Relaxed structures: Fm-3m ScAs(100) on P-3m1 Ta2C(0001)

8 cells of ScAs(100) on 14 of Ta2C(0001), with [001] along [1-100]; the film is strained by −0.7% and −1.8% in the plane and +0.7% along its normal. The learned potential PET-MAD placed the film on the substrate, for up to three pairs of terminations. DFT then relaxed up to 6 Å on each side of the interface, with the rest of the substrate held and the rest of the film rigid, and the same atoms of each slab alone.

The interface (40 As, 42 C, 40 Sc and 84 Ta atoms), relaxed in r2SCAN+rVV10:
206
Lattice="0 5.3739 0 -21.7184 0 0 0 0 40.32" pbc="T T F"
Ta -20.166 0.9 7.261
Ta -17.063 0.9 7.261
Ta -13.961 0.9 7.261
Ta -10.858 0.9 7.261
Ta -7.755 0.9 7.261
Ta -4.653 0.9 7.261
Ta -1.55 0.9 7.261
Ta -18.614 3.587 7.261
Ta -15.512 3.587 7.261
Ta -12.409 3.587 7.261
Ta -9.307 3.587 7.261
Ta -6.204 3.587 7.261
Ta -3.101 3.587 7.261
Ta 0.001 3.587 7.261
C -21.714 0.004 8.528
C -18.611 0.004 8.528
C -15.508 0.004 8.528
C -12.406 0.004 8.528
C -9.303 0.004 8.528
C -6.201 0.004 8.528
C -3.098 0.004 8.528
C -20.162 2.691 8.528
C -17.06 2.691 8.528
C -13.957 2.691 8.528
C -10.855 2.691 8.528
C -7.752 2.691 8.528
C -4.649 2.691 8.528
C -1.547 2.691 8.528
Ta -21.713 1.795 9.773
Ta -18.611 1.795 9.773
Ta -15.508 1.795 9.773
Ta -12.405 1.795 9.773
Ta -9.303 1.795 9.773
Ta -6.2 1.795 9.773
Ta -3.098 1.795 9.773
Ta -20.162 4.482 9.773
Ta -17.059 4.482 9.773
Ta -13.957 4.482 9.773
Ta -10.854 4.482 9.773
Ta -7.752 4.482 9.773
Ta -4.649 4.482 9.773
Ta -1.546 4.482 9.773
Ta -20.167 0.896 12.189
Ta -17.064 0.896 12.189
Ta -13.962 0.896 12.189
Ta -10.859 0.896 12.189
Ta -7.757 0.896 12.189
Ta -4.654 0.896 12.189
Ta -1.551 0.896 12.189
Ta -18.616 3.583 12.189
Ta -15.513 3.583 12.189
Ta -12.411 3.583 12.189
Ta -9.308 3.583 12.189
Ta -6.205 3.583 12.189
Ta -3.103 3.583 12.189
Ta 0 3.583 12.189
C -18.616 0 13.441
C -15.513 0 13.441
C -12.411 0 13.441
C -9.308 0 13.441
C -6.205 0 13.441
C -3.103 0 13.441
C 0 0 13.441
C -20.167 2.687 13.441
C -17.064 2.687 13.441
C -13.962 2.687 13.441
C -10.859 2.687 13.441
C -7.757 2.687 13.441
C -4.654 2.687 13.441
C -1.551 2.687 13.441
Ta -18.616 1.791 14.693
Ta -15.513 1.791 14.693
Ta -12.411 1.791 14.693
Ta -9.308 1.791 14.693
Ta -6.205 1.791 14.693
Ta -3.103 1.791 14.693
Ta 0 1.791 14.693
Ta -20.167 4.478 14.693
Ta -17.064 4.478 14.693
Ta -13.962 4.478 14.693
Ta -10.859 4.478 14.693
Ta -7.757 4.478 14.693
Ta -4.654 4.478 14.693
Ta -1.551 4.478 14.693
Ta -20.156 0.891 17.145
Ta -17.063 0.892 17.123
Ta -13.962 0.902 17.145
Ta -10.86 0.892 17.123
Ta -7.767 0.891 17.145
Ta -4.662 0.874 17.121
Ta -1.543 0.874 17.121
Ta -18.624 3.571 17.134
Ta -15.517 3.575 17.114
Ta -12.407 3.575 17.114
Ta -9.299 3.571 17.134
Ta -3.102 3.568 17.12
Ta -6.205 3.579 17.152
Ta 0.001 3.58 17.151
C -3.102 5.364 18.35
C -20.153 2.665 18.401
C -17.049 2.688 18.354
C -13.961 2.675 18.353
C -10.874 2.688 18.354
C -7.769 2.665 18.401
C -4.662 2.678 18.371
C -1.543 2.679 18.371
C -6.201 5.348 18.377
C -0.003 5.348 18.377
C -18.631 5.371 18.371
C -15.517 5.373 18.374
C -12.406 5.373 18.373
C -9.293 5.371 18.371
Ta -3.102 1.805 19.533
Ta -21.709 1.761 19.588
Ta -6.214 1.76 19.589
Ta -20.193 4.465 19.64
Ta -17.075 4.497 19.558
Ta -13.961 4.461 19.557
Ta -10.848 4.497 19.557
Ta -7.731 4.464 19.639
Ta -18.557 1.796 19.66
Ta -15.499 1.816 19.667
Ta -12.423 1.816 19.668
Ta -9.366 1.796 19.661
Ta -4.623 4.489 19.685
Ta -1.581 4.489 19.685
As -16.718 0.525 21.798
As -11.196 0.526 21.797
As -3.099 3.212 21.768
As -5.807 0.462 21.891
As -0.389 0.462 21.891
As -13.957 3.147 21.864
As -19.385 3.174 21.901
As -8.529 3.173 21.902
Sc -13.957 0.496 22.24
Sc -19.426 0.491 22.277
Sc -8.488 0.491 22.277
Sc -3.098 0.485 22.254
Sc -16.655 3.186 22.255
Sc -11.259 3.186 22.255
Sc -5.828 3.17 22.265
Sc -0.368 3.17 22.265
Sc -13.957 3.177 24.846
As -19.384 0.48 24.88
Sc -16.671 0.481 24.866
As -13.956 0.488 24.86
Sc -11.242 0.481 24.866
As -8.529 0.48 24.88
Sc -5.805 0.482 24.856
As -3.097 0.48 24.871
Sc -0.389 0.482 24.856
Sc -19.383 3.167 24.851
As -16.673 3.169 24.869
As -11.24 3.169 24.869
Sc -8.53 3.167 24.851
As -5.806 3.168 24.874
Sc -3.097 3.165 24.88
As -0.389 3.168 24.874
Sc -19.386 0.481 27.586
As -16.671 0.481 27.586
Sc -13.957 0.481 27.586
As -11.242 0.481 27.586
Sc -8.527 0.481 27.586
As -5.812 0.481 27.586
Sc -3.097 0.481 27.586
As -0.383 0.481 27.586
As -19.386 3.168 27.586
Sc -16.671 3.168 27.586
As -13.957 3.168 27.586
Sc -11.242 3.168 27.586
As -8.527 3.168 27.586
Sc -5.812 3.168 27.586
As -3.097 3.168 27.586
Sc -0.383 3.168 27.586
As -19.388 0.483 30.316
Sc -16.669 0.485 30.337
As -13.958 0.483 30.316
Sc -11.24 0.485 30.337
As -8.529 0.483 30.316
Sc -5.81 0.485 30.337
As -3.099 0.483 30.316
Sc -0.381 0.485 30.337
Sc -19.384 3.172 30.337
As -16.673 3.17 30.316
Sc -13.955 3.172 30.337
As -11.243 3.17 30.316
Sc -8.525 3.172 30.337
As -5.814 3.17 30.316
Sc -3.095 3.172 30.337
As -0.384 3.17 30.316
Sc -19.389 0.487 32.969
Sc -13.959 0.487 32.969
Sc -8.529 0.487 32.969
Sc -3.1 0.487 32.969
Sc -16.674 3.174 32.969
Sc -11.244 3.174 32.969
Sc -5.815 3.174 32.969
Sc -0.385 3.174 32.969
As -16.672 0.485 33.16
As -11.242 0.485 33.16
As -5.812 0.485 33.16
As -0.383 0.485 33.16
As -19.386 3.172 33.16
As -13.957 3.172 33.16
As -8.527 3.172 33.16
As -3.098 3.172 33.16

The strained slab of Fm-3m ScAs(100) alone (40 As and 40 Sc atoms), relaxed in r2SCAN+rVV10:
80
Lattice="0 5.3739 0 -21.7184 0 0 0 0 25.6" pbc="T T F"
As -16.668 0.487 7.227
As -11.239 0.487 7.227
As -5.809 0.487 7.227
As -0.379 0.487 7.226
As -19.383 3.174 7.226
As -13.954 3.174 7.226
As -8.524 3.174 7.226
As -3.094 3.174 7.226
Sc -19.383 0.487 7.423
Sc -13.953 0.487 7.423
Sc -8.524 0.487 7.423
Sc -3.094 0.487 7.423
Sc -16.668 3.174 7.423
Sc -11.239 3.174 7.423
Sc -5.809 3.174 7.423
Sc -0.379 3.174 7.424
Sc -16.667 0.486 10.038
Sc -11.238 0.486 10.038
Sc -5.808 0.486 10.038
Sc -0.378 0.486 10.038
Sc -19.382 3.173 10.038
Sc -13.953 3.173 10.038
Sc -8.523 3.173 10.038
Sc -3.093 3.173 10.037
As -19.382 0.486 10.078
As -13.953 0.486 10.078
As -8.523 0.486 10.077
As -3.093 0.486 10.078
As -16.667 3.173 10.078
As -11.238 3.173 10.078
As -5.808 3.173 10.077
As -0.379 3.173 10.077
Sc -19.381 0.484 12.798
As -16.666 0.484 12.798
Sc -13.951 0.484 12.798
As -11.236 0.484 12.798
Sc -8.521 0.484 12.798
As -5.807 0.484 12.798
Sc -3.092 0.484 12.798
As -0.377 0.484 12.798
As -19.381 3.171 12.798
Sc -16.666 3.171 12.798
As -13.951 3.171 12.798
Sc -11.236 3.171 12.798
As -8.521 3.171 12.798
Sc -5.807 3.171 12.798
As -3.092 3.171 12.798
Sc -0.377 3.171 12.798
As -19.382 0.486 15.528
Sc -16.664 0.488 15.549
As -13.953 0.486 15.528
Sc -11.234 0.488 15.549
As -8.523 0.486 15.528
Sc -5.805 0.488 15.549
As -3.093 0.486 15.528
Sc -0.375 0.488 15.549
Sc -19.379 3.175 15.549
As -16.667 3.173 15.528
Sc -13.949 3.175 15.549
As -11.238 3.173 15.528
Sc -8.519 3.175 15.549
As -5.808 3.173 15.528
Sc -3.09 3.175 15.549
As -0.379 3.173 15.528
Sc -19.383 0.49 18.18
Sc -13.953 0.49 18.18
Sc -8.524 0.49 18.18
Sc -3.094 0.49 18.18
Sc -16.668 3.177 18.18
Sc -11.239 3.177 18.18
Sc -5.809 3.177 18.18
Sc -0.38 3.177 18.18
As -16.666 0.488 18.372
As -11.236 0.488 18.372
As -5.807 0.488 18.372
As -0.377 0.488 18.372
As -19.381 3.175 18.372
As -13.951 3.175 18.372
As -8.522 3.175 18.372
As -3.092 3.175 18.372
